Relaxed structures: R-3m LiCoO2(10-14) on I-4 Cu2ZnSnS4(100)

4 cells of LiCoO2(10-14) on 1 of Cu2ZnSnS4(100), with [20-2-1] along [010]; the film is strained by −4.0% and −4.3% in the plane and +3.6% along its normal. The learned potential PET-MAD placed the film on the substrate, for up to three pairs of terminations. DFT then relaxed up to 6 Å on each side of the interface, with the rest of the substrate held and the rest of the film rigid, and the same atoms of each slab alone.

The interface (36 Co, 18 Cu, 36 Li, 72 O, 36 S, 9 Sn and 9 Zn atoms), relaxed in r2SCAN+rVV10:
216
Lattice="5.3958 0 0 0 10.7689 0 0 0 57.6" pbc="T T F"
S 1.843 4.797 7.146
S 3.369 6.274 7.25
Sn 2.123 8.341 8.36
Zn 5.387 5.524 8.536
Cu 2.264 3.329 8.736
Cu 0.347 10.395 9.126
S 1.499 1.409 9.668
S 4.068 4.079 9.821
S 4.008 9.297 9.833
S 1.252 6.74 10.044
Cu 2.706 5.37 11.139
Zn 2.773 10.751 11.132
Sn 0.036 2.68 11.224
Cu 5.345 8.118 11.286
S 4.066 6.667 12.491
S 1.294 9.521 12.501
S 4.011 1.289 12.617
S 1.458 4.083 12.6
Cu 0 0 13.896
Cu 2.698 2.692 13.896
Zn 0 5.385 13.896
Sn 2.698 8.077 13.896
S 1.393 1.3 15.167
S 3.968 4.085 15.201
S 1.305 6.684 15.324
S 4.125 9.469 15.289
Zn 2.698 0 16.594
Sn 0 2.692 16.594
Cu 2.698 5.385 16.594
Cu 0 8.077 16.594
S 4.091 6.684 17.865
S 1.27 9.469 17.899
S 4.003 1.3 18.022
S 1.428 4.085 17.987
Cu 0 0 19.292
Cu 2.698 2.692 19.292
Zn 0 5.385 19.292
Sn 2.698 8.077 19.292
S 1.393 1.3 20.563
S 3.968 4.085 20.597
S 1.305 6.684 20.72
S 4.125 9.469 20.685
Zn 2.698 0 21.99
Sn 0 2.692 21.99
Cu 2.698 5.385 21.99
Cu 0 8.077 21.99
S 4.091 6.684 23.26
S 1.27 9.469 23.295
S 4.003 1.3 23.417
S 1.428 4.085 23.383
Cu 0 0 24.688
Cu 2.698 2.692 24.688
Zn 0 5.385 24.688
Sn 2.698 8.077 24.688
S 1.352 1.342 25.927
S 3.989 4.058 26.001
S 1.297 6.686 26.102
S 4.116 9.485 26.066
Zn 2.62 0.03 27.338
Cu 2.677 5.378 27.364
Cu 5.351 8.057 27.407
Sn 0.014 2.691 27.468
S 4.063 6.647 28.597
S 1.323 9.421 28.596
S 1.476 4.107 28.813
S 3.897 1.308 28.856
Cu 4.872 10.199 29.498
Cu 3.089 3.151 29.999
Zn 0.076 5.561 30.126
Sn 3.067 8.38 30.16
S 1.259 7.142 31.214
S 4.508 3.931 31.442
Li 1.529 4.099 33.357
Li 1.536 6.766 33.52
Li 1.521 9.434 33.503
O 2.951 0.043 33.594
Li 1.527 1.392 33.556
O 2.922 2.726 33.633
Co 4.201 4.088 33.633
O 2.959 5.434 33.681
O 2.966 8.127 33.672
Co 4.169 1.402 33.785
Co 4.185 6.769 33.818
Co 4.18 9.47 33.806
O 0.111 0.05 33.876
O 0.1 2.733 33.924
O 0.112 5.43 33.915
O 0.101 8.129 33.945
O 4.223 1.382 35.628
Li 2.76 2.771 35.629
O 4.225 9.478 35.649
Li 2.763 0.049 35.692
O 4.213 4.078 35.655
Li 2.764 5.398 35.668
O 4.223 6.776 35.657
Li 2.761 8.115 35.713
Co 0.121 0.048 35.81
Co 0.108 2.738 35.815
Co 0.108 5.422 35.817
Co 0.111 8.123 35.836
O 1.408 1.393 35.988
O 1.386 4.08 36.008
O 1.397 6.775 36.001
O 1.402 9.467 36
O 0.113 0.047 37.737
O 0.111 2.733 37.752
Li 4.094 4.08 37.812
O 0.111 5.429 37.754
O 0.112 8.123 37.765
Co 1.417 1.393 37.895
Li 4.11 1.398 37.928
Co 1.411 4.082 37.902
Co 1.414 6.773 37.902
Li 4.111 6.768 37.938
Co 1.416 9.469 37.902
Li 4.112 9.469 37.933
O 2.715 0.045 38.049
O 2.708 2.737 38.055
O 2.708 5.428 38.053
O 2.713 8.122 38.05
O 1.433 1.393 39.827
O 1.433 4.085 39.827
O 1.433 6.777 39.827
O 1.433 9.47 39.827
Li 0.036 0.046 39.965
Co 2.733 0.044 39.963
Li 0.036 2.738 39.965
Co 2.733 2.736 39.963
Li 0.036 5.43 39.965
Co 2.733 5.428 39.963
Li 0.036 8.123 39.965
Co 2.733 8.12 39.963
O 4.033 1.387 40.1
O 4.033 4.079 40.1
O 4.033 6.772 40.1
O 4.033 9.464 40.1
O 2.766 0.047 41.886
O 2.766 2.739 41.886
O 2.766 5.431 41.886
O 2.766 8.123 41.886
Li 1.368 1.392 42.024
Co 4.065 1.39 42.023
Li 1.368 4.084 42.024
Co 4.065 4.082 42.023
Li 1.368 6.777 42.024
Co 4.065 6.774 42.023
Li 1.368 9.469 42.024
Co 4.065 9.466 42.023
O 5.366 0.041 42.159
O 5.366 2.733 42.159
O 5.366 5.426 42.159
O 5.366 8.118 42.159
O 4.098 1.393 43.945
O 4.098 4.085 43.945
O 4.098 6.777 43.945
O 4.098 9.47 43.945
Co 0.002 0.044 44.082
Li 2.7 0.046 44.083
Co 0.002 2.736 44.082
Li 2.7 2.738 44.083
Co 0.002 5.428 44.082
Li 2.7 5.43 44.083
Co 0.002 8.12 44.082
Li 2.7 8.123 44.083
O 1.302 1.387 44.218
O 1.302 4.079 44.218
O 1.302 6.772 44.218
O 1.302 9.464 44.218
O 0.034 0.047 46.004
O 0.034 2.739 46.004
O 0.034 5.431 46.004
O 0.034 8.123 46.004
Co 1.334 1.39 46.141
Li 4.032 1.392 46.142
Co 1.334 4.082 46.141
Li 4.032 4.084 46.142
Co 1.334 6.774 46.141
Li 4.032 6.777 46.142
Co 1.334 9.466 46.141
Li 4.032 9.469 46.142
O 2.634 0.041 46.277
O 2.634 2.733 46.277
O 2.634 5.426 46.277
O 2.634 8.118 46.277
O 1.352 1.389 48.05
O 1.352 4.081 48.05
O 1.352 6.774 48.05
O 1.352 9.466 48.05
Co 2.64 0.042 48.216
Co 2.64 2.734 48.216
Co 2.64 5.427 48.216
Co 2.64 8.119 48.216
Li 5.385 0.045 48.306
Li 5.385 2.737 48.306
Li 5.385 5.429 48.306
Li 5.385 8.122 48.306
O 3.927 1.388 48.395
O 3.927 4.08 48.395
O 3.927 6.773 48.395
O 3.927 9.465 48.395
O 2.653 0.042 50.154
Co 3.982 1.389 50.229
O 2.653 2.734 50.154
Co 3.982 4.081 50.229
O 2.653 5.426 50.154
Co 3.982 6.773 50.229
O 2.653 8.119 50.154
Co 3.982 9.465 50.229
O 5.219 0.042 50.4
Li 1.224 1.391 50.42
O 5.219 2.735 50.4
Li 1.224 4.083 50.42
O 5.219 5.427 50.4
Li 1.224 6.775 50.42
O 5.219 8.119 50.4
Li 1.224 9.467 50.42

The strained slab of R-3m LiCoO2(10-14) alone (36 Co, 36 Li and 72 O atoms), relaxed in r2SCAN+rVV10:
144
Lattice="5.3958 0 0 0 10.7689 0 0 0 30.24" pbc="T T F"
O 2.877 0.048 6.755
Li 1.476 1.394 6.774
O 2.877 2.74 6.756
Li 1.476 4.086 6.774
O 2.877 5.432 6.756
Li 1.476 6.778 6.775
O 2.877 8.124 6.756
Li 1.476 9.47 6.773
Co 4.11 1.394 6.919
Co 4.11 4.086 6.919
Co 4.11 6.778 6.919
Co 4.11 9.47 6.919
O 0.046 0.048 7.006
O 0.046 2.74 7.006
O 0.046 5.432 7.006
O 0.046 8.124 7.006
Li 2.731 0.048 8.836
O 4.179 1.394 8.762
Li 2.731 2.74 8.836
O 4.179 4.086 8.762
Li 2.732 5.432 8.837
O 4.179 6.778 8.762
Li 2.731 8.124 8.836
O 4.179 9.471 8.762
Co 0.07 0.048 8.931
Co 0.069 2.74 8.931
Co 0.069 5.432 8.931
Co 0.069 8.124 8.931
O 1.361 1.394 9.096
O 1.361 4.086 9.096
O 1.361 6.778 9.096
O 1.361 9.471 9.096
O 0.075 0.048 10.857
O 0.075 2.74 10.857
O 0.075 5.432 10.857
O 0.075 8.125 10.857
Co 1.378 1.394 11.006
Li 4.076 1.394 11.045
Co 1.378 4.086 11.006
Li 4.076 4.086 11.045
Co 1.378 6.779 11.006
Li 4.076 6.779 11.045
Co 1.378 9.471 11.006
Li 4.076 9.471 11.044
O 2.676 0.048 11.153
O 2.676 2.74 11.153
O 2.676 5.432 11.152
O 2.676 8.124 11.153
O 1.396 1.396 12.932
O 1.396 4.088 12.932
O 1.396 6.781 12.932
O 1.396 9.473 12.932
Co 2.696 0.047 13.069
Li 5.394 0.049 13.07
Co 2.696 2.739 13.069
Li 5.394 2.742 13.07
Co 2.696 5.432 13.069
Li 5.394 5.434 13.07
Co 2.696 8.124 13.069
Li 5.394 8.126 13.07
O 3.996 1.391 13.205
O 3.996 4.083 13.205
O 3.996 6.775 13.205
O 3.996 9.467 13.205
O 2.728 0.05 14.991
O 2.728 2.742 14.991
O 2.728 5.435 14.991
O 2.728 8.127 14.991
Li 1.331 1.396 15.129
Co 4.028 1.393 15.128
Li 1.331 4.088 15.129
Co 4.028 4.085 15.128
Li 1.331 6.78 15.129
Co 4.028 6.778 15.128
Li 1.331 9.472 15.129
Co 4.028 9.47 15.128
O 5.328 0.044 15.264
O 5.328 2.737 15.264
O 5.328 5.429 15.264
O 5.328 8.121 15.264
O 4.06 1.396 17.05
O 4.06 4.088 17.05
O 4.06 6.781 17.05
O 4.06 9.473 17.05
Li 2.663 0.049 17.189
Co 5.36 0.047 17.187
Li 2.663 2.742 17.189
Co 5.36 2.739 17.187
Li 2.663 5.434 17.189
Co 5.36 5.432 17.187
Li 2.663 8.126 17.189
Co 5.36 8.124 17.187
O 1.265 1.391 17.324
O 1.265 4.083 17.324
O 1.265 6.775 17.324
O 1.265 9.467 17.324
O 5.393 0.05 19.11
O 5.393 2.742 19.11
O 5.393 5.435 19.11
O 5.393 8.127 19.11
Co 1.297 1.393 19.246
Li 3.995 1.396 19.248
Co 1.297 4.085 19.246
Li 3.995 4.088 19.248
Co 1.297 6.778 19.246
Li 3.995 6.78 19.248
Co 1.297 9.47 19.246
Li 3.995 9.472 19.248
O 2.597 0.044 19.383
O 2.597 2.737 19.383
O 2.597 5.429 19.383
O 2.597 8.121 19.383
O 1.314 1.392 21.155
O 1.314 4.085 21.155
O 1.314 6.777 21.155
O 1.314 9.469 21.155
Co 2.602 0.046 21.321
Co 2.602 2.738 21.321
Co 2.602 5.43 21.321
Co 2.602 8.122 21.321
Li 5.348 0.048 21.411
Li 5.348 2.741 21.411
Li 5.348 5.433 21.411
Li 5.348 8.125 21.411
O 3.89 1.392 21.501
O 3.89 4.084 21.501
O 3.89 6.776 21.501
O 3.89 9.468 21.501
O 2.616 0.045 23.259
Co 3.944 1.392 23.335
O 2.616 2.738 23.259
Co 3.944 4.084 23.335
O 2.616 5.43 23.259
Co 3.944 6.776 23.335
O 2.616 8.122 23.259
Co 3.944 9.469 23.335
O 5.182 0.046 23.506
Li 1.187 1.394 23.526
O 5.182 2.738 23.506
Li 1.187 4.086 23.526
O 5.182 5.43 23.506
Li 1.187 6.779 23.526
O 5.182 8.122 23.506
Li 1.187 9.471 23.526

The interface (36 Co, 18 Cu, 36 Li, 72 O, 36 S, 9 Sn and 9 Zn atoms), relaxed in r2SCAN+rVV10:
216
Lattice="5.3958 0 0 0 10.7689 0 0 0 57.6" pbc="T T F"
S 3.938 6.584 6.921
S 1.429 9.623 6.856
Sn 2.661 8.156 8.17
Zn 5.148 5.97 8.62
Cu 0.255 10.191 8.563
Cu 2.686 2.675 9.388
S 1.24 1.166 9.714
S 4.138 4.163 9.766
S 4.058 9.38 9.845
S 1.423 6.748 9.864
Cu 2.729 5.372 11.141
Cu 0.019 8.05 11.125
Zn 2.709 10.719 11.139
Sn 0.029 2.676 11.229
S 4.102 6.687 12.441
S 1.262 9.462 12.479
S 3.975 1.28 12.604
S 1.463 4.11 12.575
Cu 0 0 13.867
Cu 2.698 2.692 13.867
Zn 0 5.385 13.867
Sn 2.698 8.077 13.867
S 1.393 1.3 15.138
S 3.968 4.085 15.172
S 1.305 6.684 15.295
S 4.125 9.469 15.26
Zn 2.698 0 16.565
Sn 0 2.692 16.565
Cu 2.698 5.385 16.565
Cu 0 8.077 16.565
S 4.091 6.684 17.836
S 1.27 9.469 17.87
S 4.003 1.3 17.992
S 1.428 4.085 17.958
Cu 0 0 19.263
Cu 2.698 2.692 19.263
Zn 0 5.385 19.263
Sn 2.698 8.077 19.263
S 1.393 1.3 20.533
S 3.968 4.085 20.568
S 1.305 6.684 20.69
S 4.125 9.469 20.656
Zn 2.698 0 21.961
Sn 0 2.692 21.961
Cu 2.698 5.385 21.961
Cu 0 8.077 21.961
S 4.091 6.684 23.231
S 1.27 9.469 23.266
S 4.003 1.3 23.388
S 1.428 4.085 23.354
Cu 0 0 24.659
Cu 2.698 2.692 24.659
Zn 0 5.385 24.659
Sn 2.698 8.077 24.659
S 1.454 1.249 25.927
S 3.925 4.114 25.948
S 1.295 6.686 26.092
S 4.132 9.468 26.065
Sn 5.335 2.613 27.269
Cu 2.65 5.344 27.383
Cu 0.002 8.069 27.383
Zn 2.697 10.718 27.429
S 3.995 6.747 28.611
S 1.272 4.086 28.735
S 1.319 9.379 28.733
S 4.174 1.122 28.884
Cu 2.73 2.633 29.222
Zn 0.258 5.884 29.8
Cu 5.2 10.153 30.119
Sn 2.778 8.139 30.318
S 1.558 6.455 31.46
S 3.749 9.835 31.704
Li 1.234 1.402 33.937
O 5.219 2.749 33.91
O 5.214 5.431 33.944
Li 1.225 6.793 33.944
O 5.242 0.071 33.956
Li 1.233 4.096 33.961
O 5.222 8.118 33.969
Li 1.217 9.474 33.953
Co 3.965 9.474 33.98
Co 3.995 1.4 34.1
Co 3.989 4.09 34.107
Co 3.991 6.782 34.111
O 2.654 0.065 34.206
O 2.658 2.745 34.185
O 2.661 5.431 34.219
O 2.656 8.123 34.19
O 3.928 1.405 35.943
O 3.94 9.479 35.911
Li 5.376 0.039 35.987
Li 5.374 2.739 36.041
O 3.929 4.086 35.95
Li 5.375 5.442 36.041
O 3.927 6.78 35.952
Li 5.374 8.145 35.997
Co 2.649 0.051 36.106
Co 2.639 2.743 36.113
Co 2.643 5.436 36.123
Co 2.649 8.133 36.104
O 1.351 1.397 36.279
O 1.35 4.09 36.28
O 1.355 6.784 36.281
O 1.361 9.476 36.276
O 2.638 0.052 38.041
O 2.635 2.744 38.038
O 2.638 8.13 38.037
O 2.635 5.436 38.05
Co 1.333 1.396 38.186
Li 4.029 1.392 38.231
Co 1.331 4.09 38.189
Li 4.028 4.09 38.236
Co 1.334 6.786 38.187
Li 4.029 6.788 38.231
Co 1.335 9.476 38.184
Li 4.037 9.476 38.177
O 0.037 0.052 38.333
O 0.033 2.743 38.331
O 0.034 5.437 38.331
O 0.036 8.13 38.332
O 1.311 1.4 40.111
O 1.311 4.093 40.111
O 1.311 6.785 40.111
O 1.311 9.477 40.111
Co 0.011 0.051 40.247
Li 2.709 0.054 40.249
Co 0.011 2.744 40.247
Li 2.709 2.746 40.249
Co 0.011 5.436 40.247
Li 2.709 5.438 40.249
Co 0.011 8.128 40.247
Li 2.709 8.13 40.249
O 4.107 1.395 40.384
O 4.107 4.087 40.384
O 4.107 6.779 40.384
O 4.107 9.471 40.384
O 5.375 0.054 42.17
O 5.375 2.747 42.17
O 5.375 5.439 42.17
O 5.375 8.131 42.17
Li 1.377 1.4 42.308
Co 4.075 1.397 42.307
Li 1.377 4.092 42.308
Co 4.075 4.09 42.307
Li 1.377 6.784 42.308
Co 4.075 6.782 42.307
Li 1.377 9.476 42.308
Co 4.075 9.474 42.307
O 2.775 0.049 42.443
O 2.775 2.741 42.443
O 2.775 5.433 42.443
O 2.775 8.125 42.443
O 4.042 1.4 44.229
O 4.042 4.093 44.229
O 4.042 6.785 44.229
O 4.042 9.477 44.229
Li 0.044 0.054 44.367
Co 2.743 0.051 44.366
Li 0.044 2.746 44.367
Co 2.743 2.744 44.366
Li 0.044 5.438 44.367
Co 2.743 5.436 44.366
Li 0.044 8.13 44.367
Co 2.743 8.128 44.366
O 1.442 1.395 44.502
O 1.442 4.087 44.502
O 1.442 6.779 44.502
O 1.442 9.471 44.502
O 2.71 0.054 46.288
O 2.71 2.747 46.288
O 2.71 5.439 46.288
O 2.71 8.131 46.288
Co 1.41 1.397 46.425
Li 4.108 1.4 46.426
Co 1.41 4.09 46.425
Li 4.108 4.092 46.426
Co 1.41 6.782 46.425
Li 4.108 6.784 46.426
Co 1.41 9.474 46.425
Li 4.108 9.476 46.426
O 0.11 0.049 46.561
O 0.11 2.741 46.561
O 0.11 5.433 46.561
O 0.11 8.125 46.561
O 1.393 1.397 48.334
O 1.393 4.089 48.334
O 1.393 6.781 48.334
O 1.393 9.473 48.334
Co 0.105 0.05 48.5
Co 0.105 2.742 48.5
Co 0.105 5.434 48.5
Co 0.105 8.127 48.5
Li 2.755 0.053 48.59
Li 2.755 2.745 48.59
Li 2.755 5.437 48.59
Li 2.755 8.129 48.59
O 4.213 1.396 48.679
O 4.213 4.088 48.679
O 4.213 6.78 48.679
O 4.213 9.473 48.679
O 0.091 0.05 50.438
O 0.091 2.742 50.438
O 0.091 5.434 50.438
O 0.091 8.126 50.438
Co 4.158 1.396 50.513
Co 4.158 4.088 50.513
Co 4.158 6.781 50.513
Co 4.158 9.473 50.513
O 2.921 0.05 50.684
Li 1.52 1.398 50.704
O 2.921 2.742 50.684
Li 1.52 4.091 50.704
O 2.921 5.434 50.684
Li 1.52 6.783 50.704
O 2.921 8.127 50.684
Li 1.52 9.475 50.704
